Relaxed point defects in TiSnO4 (Pmn21)

Each is one defect in a periodic cell, named by the atoms that it adds and removes. Nearby atoms may have rearranged, and its site needn't be the most stable one. Unless it was free, the lattice is the bulk crystal's, which may come from another functional.

Ti in place of one O atom (O63Sn16Ti17, charge +2), loosely relaxed in r2SCAN:
96
Lattice="-6.1533 0 -9.3582 -6.1533 0 9.3582 -6.1533 9.3729 0" pbc="T T T"
Sn -7.625 3.381 -7.031
Ti -10.798 8.246 -7.026
O -9.189 4.396 -6.123
O -12.307 9.137 -6.111
O -10.784 6.843 -5.672
O -7.667 1.995 -5.524
Ti -6.153 1.139 -4.668
Sn -12.307 5.886 -4.689
Sn -9.23 5.919 -4.745
Ti -9.259 1.151 -4.634
O -10.757 4.957 -3.768
O -7.675 0.268 -3.744
O -4.632 0.269 -3.743
O -7.931 4.946 -3.538
O -9.226 2.48 -3.258
O -6.154 2.614 -3.308
O -9.202 7.418 -3.319
O -12.307 7.356 -3.216
Sn -10.768 3.457 -2.367
Ti -13.857 8.297 -2.411
Ti -10.755 8.297 -2.411
Ti -7.709 8.215 -2.338
Sn -7.727 3.405 -2.214
Sn -4.58 3.405 -2.215
O -6.153 4.48 -1.474
O -15.387 9.108 -1.457
O -9.227 9.108 -1.457
O -12.306 4.378 -1.418
O -12.307 9.068 -1.411
O -9.302 4.319 -1.251
O -13.94 6.844 -1.046
O -10.673 6.844 -1.046
O -7.712 6.841 -0.963
O -10.771 1.941 -0.933
O -7.669 1.945 -0.845
O -4.638 1.945 -0.845
Sn -12.307 6.032 -0.282
Ti -12.306 1.038 -0.064
Ti -9.299 1.106 -0.036
Ti -6.153 1.053 0.015
Ti -3.007 1.106 -0.036
Sn -6.153 5.924 -0.004
Sn -15.373 5.919 0.063
Sn -9.24 5.918 0.063
O -10.765 0.232 0.884
O -7.718 0.247 0.913
O -4.589 0.248 0.913
O -1.542 0.232 0.883
O -7.685 4.952 0.928
O -4.622 4.952 0.928
O -13.679 5.149 1.065
O -10.935 5.149 1.065
O -12.307 2.44 1.248
O -9.273 2.527 1.347
O -3.033 2.527 1.348
O -6.153 2.48 1.387
O -15.42 7.432 1.448
O -12.306 7.41 1.395
O -9.194 7.432 1.448
O -6.153 7.386 1.451
Sn -10.835 3.381 2.327
Sn -7.706 3.435 2.325
Sn -4.6 3.435 2.325
Ti -7.66 8.247 2.332
Ti -13.942 8.43 2.367
Ti -10.669 8.431 2.366
Ti -12.306 5.899 2.609
O -9.271 4.397 3.234
O -12.306 9.134 3.242
O -6.153 4.382 3.256
O -15.414 9.132 3.282
O -9.198 9.132 3.282
O -13.842 6.772 3.476
O -10.77 6.771 3.475
O -7.676 6.844 3.685
O -10.793 1.994 3.834
O -7.731 1.986 3.806
O -4.576 1.986 3.806
Sn -9.228 5.919 4.614
Ti -6.153 1.085 4.711
Ti -9.199 1.151 4.725
Sn -12.308 5.555 5.164
O -7.675 0.245 5.574
O -4.631 0.245 5.574
O -7.702 4.956 5.59
O -10.529 4.944 5.817
O -6.153 2.522 6.032
O -9.258 7.417 6.039
O -9.234 2.48 6.1
O -12.306 7.311 6.169
Sn -7.692 3.457 6.992
Ti -10.75 8.215 7.02
O -12.307 9.087 7.879
O -9.159 4.319 8.106
O -7.689 1.942 8.426
O -10.748 6.842 8.395

Ti in place of one O atom (O63Sn16Ti17, charge +4), loosely relaxed in r2SCAN:
96
Lattice="-6.1533 0 -9.3582 -6.1533 0 9.3582 -6.1533 9.3729 0" pbc="T T T"
Sn -7.725 3.354 -7.055
Ti -10.837 8.207 -7.04
O -9.183 4.427 -6.113
O -12.296 9.117 -6.134
O -10.788 6.818 -5.698
O -7.713 1.947 -5.53
Ti -6.127 1.126 -4.688
Sn -12.334 5.928 -4.686
Sn -9.233 5.929 -4.712
Ti -9.149 1.068 -4.493
O -7.692 0.191 -3.795
O -4.606 0.254 -3.768
O -10.782 4.924 -3.815
O -7.729 4.949 -3.768
O -9.259 2.495 -3.273
O -6.169 2.471 -3.305
O -12.289 7.36 -3.225
O -9.251 7.356 -3.239
Sn -4.631 3.431 -2.36
Sn -7.686 3.452 -2.372
Ti -10.809 8.153 -2.359
Sn -10.791 3.509 -2.321
Ti -13.942 8.174 -2.342
Ti -7.704 8.185 -2.348
O -6.155 4.406 -1.458
O -15.388 9.127 -1.489
O -12.348 9.086 -1.473
O -9.184 9.125 -1.493
O -9.225 4.367 -1.432
O -12.267 4.491 -1.324
O -13.906 6.824 -1.021
O -7.693 6.82 -1.002
O -10.779 1.985 -0.893
O -7.696 2.001 -0.883
O -4.626 1.957 -0.886
O -10.713 6.877 -0.937
Ti -6.27 1.043 -0.176
Ti -3.059 1.084 -0.194
Sn -9.187 5.813 -0.062
Ti -12.326 1.067 0.017
Ti -9.328 1.099 -0.035
Sn -15.415 5.93 -0.003
Sn -6.179 5.892 -0.04
Sn -12.37 6.038 0.148
O -10.747 9.371 0.754
O -10.79 0.2 0.858
O -7.69 0.194 0.87
O -1.543 0.234 0.893
O -13.934 4.837 0.859
O -7.654 4.827 0.865
O -4.645 4.992 0.905
O -10.705 5.16 1.12
O -12.286 2.487 1.369
O -9.258 2.477 1.358
O -9.083 7.273 1.416
O -6.011 2.291 1.517
O -3.265 2.301 1.541
O -15.379 7.389 1.473
O -6.203 7.364 1.462
Ti -10.8 7.515 1.99
Sn -7.68 3.337 2.32
Ti -7.653 8.288 2.348
Ti -4.655 0.831 2.426
Sn -10.77 3.47 2.355
Sn -4.638 3.659 2.379
Ti -14.035 8.377 2.4
O -12.135 8.95 2.896
O -9.376 9.234 3.126
O -12.362 4.373 3.234
O -6.241 4.443 3.244
O -15.453 9.146 3.243
O -9.18 4.321 3.293
O -10.78 6.719 3.63
O -13.816 6.894 3.679
O -7.636 1.891 3.803
O -10.775 1.998 3.827
O -4.698 2.066 3.848
O -7.739 6.92 3.752
Sn -9.226 5.84 4.675
Sn -12.335 5.852 4.666
Ti -9.29 1.159 4.767
Ti -6.264 1.178 4.964
O -7.714 0.193 5.567
O -4.657 0.254 5.556
O -10.786 4.904 5.558
O -7.68 4.975 5.644
O -9.182 2.526 6.088
O -12.3 7.345 6.108
O -9.293 7.354 6.103
O -6.216 2.549 6.171
Ti -10.826 8.218 7.006
Sn -7.705 3.588 7.145
O -9.319 4.455 7.937
O -12.346 9.135 7.879
O -10.8 6.897 8.42
O -7.726 2.048 8.526

Ti in place of one O atom (O63Sn16Ti17, charge +6), loosely relaxed in r2SCAN:
96
Lattice="-6.1533 0 -9.3582 -6.1533 0 9.3582 -6.1533 9.3729 0" pbc="T T T"
Sn -7.682 3.444 -7.037
Ti -10.873 8.186 -7.006
O -12.309 9.069 -6.106
O -9.21 4.324 -6.037
O -10.766 6.796 -5.684
O -7.67 1.943 -5.582
Ti -6.152 1.175 -4.694
Sn -12.306 5.874 -4.684
Sn -9.24 5.854 -4.671
Ti -9.125 1.082 -4.603
O -7.707 0.243 -3.763
O -4.598 0.238 -3.767
O -10.782 4.935 -3.744
O -7.677 4.985 -3.741
O -9.229 2.54 -3.391
O -6.152 2.482 -3.289
O -12.317 7.347 -3.237
O -9.23 7.351 -3.234
Sn -10.737 3.431 -2.371
Sn -7.697 3.489 -2.378
Sn -4.61 3.493 -2.372
Ti -13.84 8.14 -2.411
Ti -10.674 8.194 -2.353
Ti -7.625 8.172 -2.316
O -12.301 9.087 -1.5
O -12.308 4.254 -1.442
O -6.156 4.337 -1.387
O -9.242 4.383 -1.408
O -15.37 9.062 -1.387
O -9.269 9.063 -1.387
O -7.746 1.943 -0.96
O -4.57 1.948 -0.955
O -7.683 6.815 -0.989
O -10.737 1.947 -0.92
O -13.79 6.865 -0.911
O -10.819 6.855 -0.92
Ti -6.159 1.144 -0.429
Sn -12.305 5.726 -0.16
Ti -9.334 1.135 -0.032
Ti -2.978 1.125 -0.041
Sn -15.37 5.904 -0.032
Sn -9.241 5.902 -0.03
Sn -6.151 5.852 -0.035
Ti -12.312 1.053 0.063
O -10.788 0.246 0.912
O -1.522 0.241 0.907
O -7.712 5.002 0.933
O -4.591 5 0.928
O -13.812 5.057 0.99
O -10.799 5.054 0.989
O -7.511 0.258 1.08
O -4.797 0.256 1.083
O -6.156 2.609 1.24
O -12.308 2.536 1.306
O -3.082 2.513 1.347
O -9.223 2.517 1.351
O -15.428 7.407 1.406
O -9.19 7.406 1.408
O -6.15 7.353 1.414
Ti -6.153 0.992 2.276
Sn -10.78 3.444 2.323
Sn -7.725 3.535 2.323
Sn -4.579 3.532 2.316
Ti -7.586 8.18 2.35
Ti -14.158 8.212 2.458
Ti -10.454 8.214 2.463
O -12.308 8.765 3.212
O -9.253 4.325 3.323
O -12.307 4.355 3.29
O -6.15 4.369 3.263
O -15.477 9.072 3.294
O -9.13 9.073 3.294
O -7.488 1.759 3.559
O -4.819 1.758 3.558
O -13.875 6.759 3.626
O -10.738 6.762 3.634
O -7.694 6.791 3.67
O -10.789 1.941 3.775
Sn -12.307 5.905 4.653
Sn -9.22 5.854 4.691
Ti -9.332 1.081 4.756
Ti -6.152 0.998 5.007
O -4.551 0.243 5.602
O -7.754 0.251 5.608
O -7.677 4.93 5.61
O -10.785 4.99 5.622
O -9.236 2.541 5.968
O -6.151 2.49 6.038
O -12.319 7.413 6.083
O -9.212 7.352 6.129
Sn -7.722 3.427 6.984
Ti -10.721 8.239 7.111
O -9.213 4.384 7.949
O -12.298 9.115 7.902
O -7.723 1.94 8.432
O -10.775 6.811 8.362

Ti in place of one O atom (O63Sn16Ti17, charge +3, atomic moments summing to 0.9 μB), loosely relaxed in r2SCAN:
96
Lattice="-6.1533 0 -9.3582 -6.1533 0 9.3582 -6.1533 9.3729 0" pbc="T T T"
Sn -7.645 3.366 -6.996
Ti -10.797 8.236 -7.015
O -9.203 4.408 -6.14
O -12.307 9.125 -6.114
O -10.785 6.845 -5.654
O -7.677 1.975 -5.514
Ti -6.153 1.108 -4.651
Ti -9.264 1.151 -4.651
Sn -12.307 5.87 -4.682
Sn -9.237 5.915 -4.741
O -7.678 0.232 -3.76
O -4.629 0.233 -3.76
O -10.747 4.948 -3.768
O -7.821 4.878 -3.709
O -9.216 2.476 -3.265
O -6.154 2.532 -3.276
O -9.17 7.395 -3.291
O -12.307 7.331 -3.199
Sn -10.762 3.444 -2.375
Ti -13.847 8.288 -2.413
Ti -10.763 8.287 -2.415
Sn -7.709 3.412 -2.255
Sn -4.598 3.412 -2.255
Ti -7.745 8.278 -2.28
O -6.153 4.509 -1.519
O -12.307 4.361 -1.433
O -15.361 9.13 -1.45
O -12.307 9.077 -1.419
O -9.252 9.129 -1.45
O -9.272 4.357 -1.322
O -13.95 6.846 -1.042
O -10.664 6.845 -1.042
O -10.77 1.959 -0.911
O -7.714 6.866 -0.943
O -7.67 1.97 -0.839
O -4.637 1.97 -0.84
Sn -12.307 6.026 -0.337
Ti -12.306 1.043 -0.023
Ti -9.3 1.14 -0.018
Ti -6.153 1.095 -0.016
Ti -3.006 1.14 -0.018
Sn -6.154 5.927 -0.013
Sn -15.377 5.913 0.057
Sn -9.237 5.913 0.057
O -10.748 0.226 0.895
O -1.558 0.226 0.895
O -7.716 0.26 0.931
O -4.59 0.26 0.932
O -7.683 4.941 0.909
O -4.624 4.941 0.909
O -13.673 5.124 1.046
O -10.941 5.124 1.046
O -12.307 2.434 1.308
O -12.307 7.421 1.343
O -9.27 2.532 1.352
O -6.153 2.478 1.385
O -3.037 2.533 1.352
O -15.382 7.389 1.497
O -9.232 7.389 1.497
O -6.153 7.378 1.461
Sn -7.698 3.437 2.323
Sn -4.609 3.437 2.323
Ti -7.66 8.236 2.343
Ti -13.93 8.448 2.344
Ti -10.68 8.447 2.343
Sn -10.816 3.365 2.362
Ti -12.305 5.896 2.477
O -9.258 4.409 3.217
O -6.153 4.38 3.258
O -15.398 9.108 3.288
O -12.306 9.103 3.25
O -9.214 9.109 3.289
O -13.736 6.704 3.579
O -10.876 6.705 3.579
O -7.675 6.845 3.704
O -10.784 1.975 3.845
O -7.733 1.975 3.795
O -4.574 1.975 3.795
Sn -9.223 5.915 4.618
Ti -6.152 1.07 4.731
Ti -9.193 1.15 4.707
Sn -12.307 5.8 5.155
O -7.674 0.26 5.596
O -4.632 0.26 5.597
O -10.64 4.876 5.646
O -7.714 4.948 5.59
O -6.154 2.517 6.026
O -9.244 2.476 6.093
O -9.291 7.394 6.068
O -12.307 7.417 6.211
Sn -7.698 3.444 6.984
Ti -10.713 8.277 7.077
O -12.307 9.112 7.929
O -9.189 4.358 8.035
O -7.69 1.96 8.448
O -10.747 6.866 8.416

Ti in place of one O atom (O63Sn16Ti17, charge +1, atomic moments summing to 0.8 μB), loosely relaxed in r2SCAN:
96
Lattice="-6.1533 0 -9.3582 -6.1533 0 9.3582 -6.1533 9.3729 0" pbc="T T T"
Sn -7.632 3.418 -6.984
Ti -10.786 8.241 -7.029
O -9.241 4.403 -6.106
O -12.307 9.139 -6.109
O -10.788 6.852 -5.664
O -7.688 1.969 -5.523
Ti -6.153 1.107 -4.672
Ti -9.258 1.155 -4.669
Sn -12.307 5.886 -4.683
Sn -9.227 5.931 -4.74
O -10.755 4.97 -3.758
O -7.668 0.27 -3.742
O -4.638 0.271 -3.742
O -7.928 4.958 -3.522
O -9.232 2.475 -3.268
O -6.154 2.616 -3.324
O -9.203 7.43 -3.312
O -12.307 7.367 -3.223
Sn -10.77 3.459 -2.369
Ti -13.866 8.301 -2.41
Ti -10.746 8.3 -2.411
Ti -7.697 8.234 -2.331
Sn -7.726 3.393 -2.228
Sn -4.581 3.393 -2.228
O -6.153 4.453 -1.458
O -15.388 9.118 -1.45
O -9.225 9.118 -1.451
O -12.306 4.39 -1.429
O -12.307 9.073 -1.405
O -9.292 4.311 -1.263
O -13.945 6.851 -1.069
O -10.669 6.851 -1.069
O -7.709 6.84 -0.966
O -10.771 1.95 -0.925
O -7.672 1.944 -0.843
O -4.635 1.944 -0.844
Sn -12.307 6.06 -0.293
Ti -6.153 1.034 0.023
Ti -12.306 1.071 -0.023
Ti -9.294 1.118 -0.022
Ti -3.013 1.118 -0.022
Sn -15.37 5.916 0.04
Sn -9.243 5.916 0.041
Sn -6.154 5.922 -0.009
O -10.759 0.228 0.89
O -7.719 0.247 0.919
O -4.588 0.248 0.92
O -1.548 0.228 0.89
O -7.688 4.955 0.92
O -4.619 4.955 0.92
O -13.691 5.148 0.996
O -10.922 5.148 0.996
O -12.307 2.42 1.281
O -9.283 2.539 1.363
O -6.153 2.481 1.384
O -3.024 2.539 1.363
O -15.424 7.418 1.445
O -12.306 7.416 1.375
O -9.191 7.419 1.445
O -6.153 7.385 1.451
Sn -7.698 3.437 2.32
Sn -4.608 3.437 2.32
Ti -7.672 8.242 2.329
Sn -10.828 3.418 2.375
Ti -13.913 8.38 2.365
Ti -10.698 8.378 2.365
Ti -12.307 5.813 2.572
O -12.306 9.134 3.241
O -9.219 4.403 3.252
O -6.153 4.385 3.257
O -15.397 9.117 3.277
O -9.215 9.117 3.277
O -13.843 6.778 3.507
O -10.77 6.778 3.508
O -7.672 6.853 3.693
O -10.773 1.969 3.835
O -7.725 1.982 3.801
O -4.582 1.982 3.801
Sn -9.232 5.931 4.618
Ti -6.153 1.071 4.718
Ti -9.2 1.155 4.69
Sn -12.307 5.561 5.145
O -7.666 0.241 5.581
O -4.641 0.241 5.582
O -7.705 4.969 5.6
O -10.532 4.957 5.835
O -6.154 2.523 6.029
O -9.258 7.429 6.046
O -9.228 2.476 6.09
O -12.307 7.311 6.174
Sn -7.69 3.459 6.989
Ti -10.762 8.234 7.026
O -12.307 9.089 7.89
O -9.168 4.311 8.095
O -7.689 1.951 8.433
O -10.751 6.84 8.392

Ti in place of one O atom (O63Sn16Ti17, charge +5, atomic moments summing to 0.8 μB), loosely relaxed in r2SCAN:
96
Lattice="-6.1533 0 -9.3582 -6.1533 0 9.3582 -6.1533 9.3729 0" pbc="T T T"
Sn -7.712 3.362 -7.046
Ti -10.837 8.2 -7.04
O -9.135 4.483 -6.141
O -12.273 9.119 -6.128
O -10.784 6.822 -5.686
O -7.714 1.92 -5.555
Ti -6.151 1.149 -4.653
Sn -12.327 5.924 -4.676
Sn -9.223 5.944 -4.7
Ti -9.162 1.053 -4.536
O -10.769 4.87 -3.876
O -7.695 0.156 -3.812
O -4.636 0.23 -3.768
O -7.73 4.965 -3.751
O -9.179 2.446 -3.283
O -6.18 2.484 -3.272
O -12.29 7.311 -3.174
O -9.289 7.336 -3.202
Sn -10.772 3.378 -2.464
Ti -10.809 8.203 -2.399
Sn -7.696 3.495 -2.329
Sn -4.633 3.467 -2.314
Ti -13.936 8.21 -2.342
Ti -7.71 8.182 -2.301
O -12.276 4.306 -1.506
O -9.31 4.366 -1.459
O -15.363 9.113 -1.463
O -12.354 9.139 -1.515
O -9.213 9.102 -1.461
O -6.155 4.425 -1.432
O -7.711 6.792 -1.002
O -10.768 1.949 -0.927
O -4.625 1.97 -0.863
O -13.797 6.892 -0.888
O -7.712 2.022 -0.85
O -10.798 6.897 -0.85
Ti -6.276 1.039 -0.191
Ti -3.057 1.1 -0.181
Sn -12.314 5.734 -0.176
Sn -9.223 5.808 -0.052
Ti -12.334 1.048 0.03
Ti -9.342 1.115 -0.043
Sn -15.368 5.95 -0.005
Sn -6.175 5.898 -0.019
O -7.676 4.811 0.837
O -10.812 9.372 0.773
O -10.802 0.206 0.862
O -7.641 0.173 0.897
O -1.544 0.25 0.908
O -13.831 4.936 0.9
O -4.608 5.002 0.886
O -10.826 5.138 1.056
O -12.299 2.513 1.331
O -9.273 2.476 1.368
O -8.999 7.245 1.417
O -3.259 2.35 1.531
O -15.367 7.405 1.494
O -6.187 7.355 1.465
O -6.001 2.325 1.551
Ti -10.533 7.835 2.218
Sn -7.699 3.359 2.321
Sn -10.789 3.47 2.347
Ti -4.74 0.966 2.387
Sn -4.617 3.738 2.411
Ti -7.603 8.283 2.364
Ti -14.068 8.427 2.448
O -12.223 9.167 3.095
O -9.406 9.202 3.096
O -9.212 4.375 3.239
O -6.259 4.479 3.213
O -15.492 9.17 3.25
O -12.356 4.35 3.271
O -10.79 6.747 3.684
O -13.795 6.926 3.681
O -7.711 1.922 3.822
O -10.8 2.003 3.826
O -7.733 6.942 3.786
O -4.62 2.115 3.874
Ti -9.314 1.182 4.714
Sn -12.335 5.847 4.679
Sn -9.224 5.836 4.687
Ti -6.295 0.998 4.867
O -7.765 0.153 5.557
O -4.627 0.22 5.554
O -10.781 4.908 5.582
O -7.68 4.923 5.596
O -6.217 2.421 6.078
O -9.262 2.491 6.084
O -12.3 7.346 6.129
O -9.261 7.316 6.161
Sn -7.731 3.452 7.003
Ti -10.827 8.196 7.01
O -9.232 4.439 7.938
O -12.362 9.113 7.892
O -10.781 6.893 8.431
O -7.74 2.013 8.492

Sn in place of one O atom (O63Sn17Ti16, charge +2), loosely relaxed in r2SCAN:
96
Lattice="-6.1533 0 -9.3582 -6.1533 0 9.3582 -6.1533 9.3729 0" pbc="T T T"
Sn -7.717 3.329 -7.165
Ti -10.774 8.224 -7.01
O -9.193 4.344 -6.111
O -12.306 9.119 -6.115
O -10.776 6.844 -5.661
O -7.616 2.029 -5.535
Sn -6.152 4.25 -4.924
Ti -6.152 0.986 -4.721
Sn -9.241 5.848 -4.679
Sn -12.306 5.905 -4.697
Ti -9.243 1.102 -4.642
O -7.69 0.236 -3.753
O -4.614 0.235 -3.754
O -10.788 4.921 -3.778
O -7.745 4.842 -3.748
O -6.152 2.693 -3.419
O -9.235 2.503 -3.301
O -9.238 7.321 -3.19
O -12.307 7.353 -3.222
Sn -10.784 3.452 -2.345
Ti -13.831 8.224 -2.342
Ti -10.786 8.225 -2.339
Ti -7.733 8.225 -2.327
Sn -7.728 3.45 -2.249
Sn -4.576 3.451 -2.247
O -12.306 4.409 -1.395
O -9.273 4.411 -1.384
O -6.153 4.384 -1.373
O -15.364 9.087 -1.423
O -12.305 9.1 -1.441
O -9.25 9.087 -1.423
O -7.682 6.838 -0.973
O -10.714 1.977 -0.91
O -7.687 1.951 -0.919
O -4.618 1.951 -0.919
O -13.834 6.857 -0.931
O -10.776 6.855 -0.933
Ti -9.28 1.11 -0.099
Ti -3.025 1.111 -0.099
Ti -12.306 0.955 0.002
Ti -6.153 1.109 -0.021
Sn -15.38 5.913 0
Sn -12.305 5.931 0.036
Sn -9.231 5.911 0
Sn -6.153 5.903 0.015
O -10.785 0.255 0.888
O -7.654 0.262 0.878
O -4.649 0.266 0.88
O -1.52 0.254 0.887
O -7.705 4.964 0.939
O -4.6 4.965 0.938
O -13.835 4.993 0.998
O -10.776 4.993 0.997
O -12.306 2.544 1.193
O -9.165 2.468 1.333
O -6.153 2.52 1.343
O -3.137 2.47 1.332
O -15.434 7.45 1.376
O -9.18 7.449 1.375
O -6.152 7.399 1.443
O -12.301 7.36 1.566
Sn -10.739 3.327 2.192
Ti -13.975 8.359 2.218
Ti -10.647 8.35 2.208
Sn -7.679 3.446 2.339
Sn -4.627 3.444 2.338
Ti -7.693 8.231 2.353
O -9.267 4.347 3.246
O -15.47 9.248 3.162
O -9.138 9.248 3.162
O -6.152 4.408 3.255
O -12.309 8.928 3.431
O -14.202 7.049 3.621
O -10.409 7.059 3.625
O -7.683 6.843 3.697
O -10.843 2.029 3.822
O -7.649 1.956 3.792
O -4.656 1.955 3.791
Sn -12.306 6.919 4.249
Ti -9.215 1.101 4.719
Ti -6.153 1.128 4.689
Sn -9.219 5.85 4.68
O -7.745 0.217 5.579
O -4.561 0.216 5.578
O -10.713 4.84 5.61
O -7.671 4.92 5.579
O -9.224 2.502 6.058
O -6.153 2.465 6.083
O -9.219 7.321 6.17
O -12.308 7.445 6.183
Sn -7.674 3.452 7.013
Ti -10.732 8.229 7.033
O -12.305 9.154 7.902
O -9.184 4.412 7.975
O -7.744 1.977 8.447
O -10.776 6.837 8.385

Sn in place of one O atom (O63Sn17Ti16, charge +4), loosely relaxed in r2SCAN:
96
Lattice="-6.1533 0 -9.3582 -6.1533 0 9.3582 -6.1533 9.3729 0" pbc="T T T"
Sn -7.682 3.465 -7.018
Ti -10.833 8.268 -6.958
O -9.202 4.423 -6.061
O -12.305 9.127 -6.103
O -7.689 1.968 -5.568
O -10.76 6.877 -5.614
Ti -9.184 1.115 -4.708
Ti -6.154 1.107 -4.634
Sn -12.306 5.928 -4.643
Sn -9.232 5.908 -4.646
O -7.717 0.228 -3.804
O -4.588 0.229 -3.805
O -7.678 4.968 -3.761
O -10.772 4.95 -3.741
O -9.258 2.522 -3.349
O -6.152 2.469 -3.306
O -12.304 7.376 -3.191
O -9.224 7.362 -3.186
Sn -7.687 3.453 -2.397
Sn -4.617 3.451 -2.396
Ti -13.898 8.211 -2.353
Ti -10.724 8.206 -2.359
Sn -10.743 3.498 -2.293
Ti -7.69 8.223 -2.259
O -12.306 9.133 -1.5
O -12.306 4.42 -1.382
O -9.19 4.408 -1.442
O -6.152 4.376 -1.431
O -15.373 9.108 -1.397
O -9.234 9.109 -1.397
O -7.668 6.833 -0.962
O -10.734 2.003 -0.857
O -7.713 1.993 -0.915
O -4.593 1.992 -0.911
O -13.847 6.876 -0.923
O -10.762 6.878 -0.924
Ti -6.16 1.139 -0.33
Sn -15.399 5.855 -0.054
Sn -9.212 5.857 -0.054
Ti -9.288 1.127 0.024
Ti -3.035 1.126 0.025
Sn -12.303 5.917 0.015
Sn -6.151 5.876 0.01
Ti -12.315 1.112 0.053
O -10.78 0.254 0.916
O -1.525 0.254 0.916
O -7.688 4.922 0.903
O -4.616 4.922 0.905
O -13.86 4.994 0.949
O -10.749 4.991 0.948
O -7.591 0.241 0.96
O -4.704 0.24 0.962
O -12.304 2.527 1.364
O -9.207 2.509 1.409
O -6.151 2.475 1.443
O -3.096 2.511 1.41
O -15.516 7.312 1.4
O -9.093 7.312 1.401
O -6.151 7.371 1.481
O -12.304 7.379 1.553
Ti -14.054 7.99 2.203
Ti -10.555 7.99 2.202
Sn -10.772 3.465 2.34
Sn -7.712 3.533 2.382
Sn -4.593 3.534 2.384
Ti -7.625 8.27 2.405
Sn -6.151 0.755 2.542
O -15.341 9.082 3.187
O -9.267 9.081 3.187
O -12.304 4.418 3.266
O -9.253 4.424 3.296
O -6.153 4.464 3.264
O -13.852 6.87 3.719
O -10.755 6.869 3.718
O -7.696 6.877 3.744
O -7.592 1.935 3.768
O -4.711 1.936 3.769
O -10.768 1.968 3.79
Ti -9.275 1.114 4.647
Sn -12.303 5.924 4.679
Sn -9.223 5.906 4.713
Ti -6.152 1.069 5.178
O -7.724 0.222 5.617
O -4.579 0.223 5.617
O -7.684 4.949 5.618
O -10.777 4.966 5.598
O -9.2 2.52 6.012
O -12.303 7.4 6.139
O -6.151 2.567 6.162
O -9.235 7.36 6.172
Sn -7.714 3.495 7.064
Ti -10.778 8.215 7.094
O -9.266 4.405 7.918
O -12.305 9.169 7.897
O -10.788 6.832 8.397
O -7.723 2.001 8.504

Sn in place of one O atom (O63Sn17Ti16, charge +6), loosely relaxed in r2SCAN:
96
Lattice="-6.1533 0 -9.3582 -6.1533 0 9.3582 -6.1533 9.3729 0" pbc="T T T"
Ti -10.83 8.251 -7.063
Sn -7.733 3.34 -6.992
O -12.308 9.084 -6.089
O -9.243 4.343 -6.006
O -10.718 6.802 -5.708
O -7.671 1.989 -5.52
Sn -12.308 5.947 -4.848
Ti -9.28 1.218 -4.657
Sn -9.26 5.9 -4.655
Ti -6.153 1.171 -4.636
O -7.69 0.312 -3.744
O -4.619 0.314 -3.743
O -7.746 4.99 -3.704
O -10.892 5.095 -3.547
O -9.198 2.563 -3.322
O -6.155 2.577 -3.28
O -12.309 7.399 -3.272
O -9.19 7.44 -3.278
Ti -10.671 8.494 -2.356
Sn -10.756 3.333 -2.341
Sn -7.704 3.481 -2.263
Sn -4.604 3.48 -2.265
Ti -7.692 8.242 -2.284
Ti -13.931 8.503 -2.348
Sn -12.309 6.031 -1.814
O -12.307 9.167 -1.468
O -9.299 4.39 -1.357
O -6.154 4.466 -1.426
O -15.416 9.152 -1.433
O -9.199 9.153 -1.432
O -12.308 4.159 -1.282
O -13.837 6.946 -0.963
O -10.78 6.946 -0.965
O -10.762 1.929 -0.871
O -7.703 1.969 -0.869
O -4.605 1.971 -0.869
O -7.719 6.872 -0.948
Ti -12.309 1.067 0.02
Ti -9.252 1.149 0.006
Ti -6.153 1.141 -0.005
Ti -3.059 1.15 0.008
Sn -6.156 5.91 0.002
Sn -15.317 5.952 0.018
Sn -9.299 5.952 0.021
O -10.757 0.248 0.936
O -7.674 0.235 0.933
O -4.634 0.239 0.932
O -1.552 0.248 0.937
O -7.731 5.013 0.945
O -4.578 5.015 0.945
O -13.792 5.045 1.076
O -10.827 5.045 1.075
O -9.214 2.529 1.34
O -3.095 2.531 1.342
O -6.154 2.558 1.326
O -12.308 2.507 1.398
O -6.153 7.374 1.455
O -15.31 7.461 1.498
O -9.31 7.46 1.497
Sn -12.308 5.994 2.001
Sn -7.687 3.477 2.306
Sn -4.622 3.479 2.308
Ti -7.618 8.261 2.305
Sn -10.729 3.339 2.365
Ti -14.079 8.577 2.469
Ti -10.53 8.57 2.463
O -12.306 9.021 3.139
O -6.155 4.344 3.307
O -12.308 4.418 3.296
O -15.534 9.157 3.342
O -9.082 9.157 3.341
O -9.218 4.342 3.351
O -13.667 6.763 3.486
O -10.947 6.763 3.488
O -7.746 6.803 3.649
O -7.717 1.915 3.71
O -4.592 1.919 3.714
O -10.791 1.989 3.838
Ti -6.152 1.038 4.702
Ti -9.179 1.217 4.701
Sn -9.204 5.898 4.702
Sn -12.308 5.912 4.921
O -7.682 0.275 5.564
O -4.626 0.275 5.565
O -10.718 4.988 5.653
O -7.571 5.095 5.809
O -6.154 2.502 5.979
O -9.263 2.563 6.035
O -9.279 7.438 6.08
O -12.307 7.441 6.162
Sn -7.706 3.333 7.016
Ti -10.76 8.236 7.067
O -9.163 4.39 8.001
O -12.31 9.123 7.954
O -10.745 6.872 8.411
O -7.7 1.93 8.488
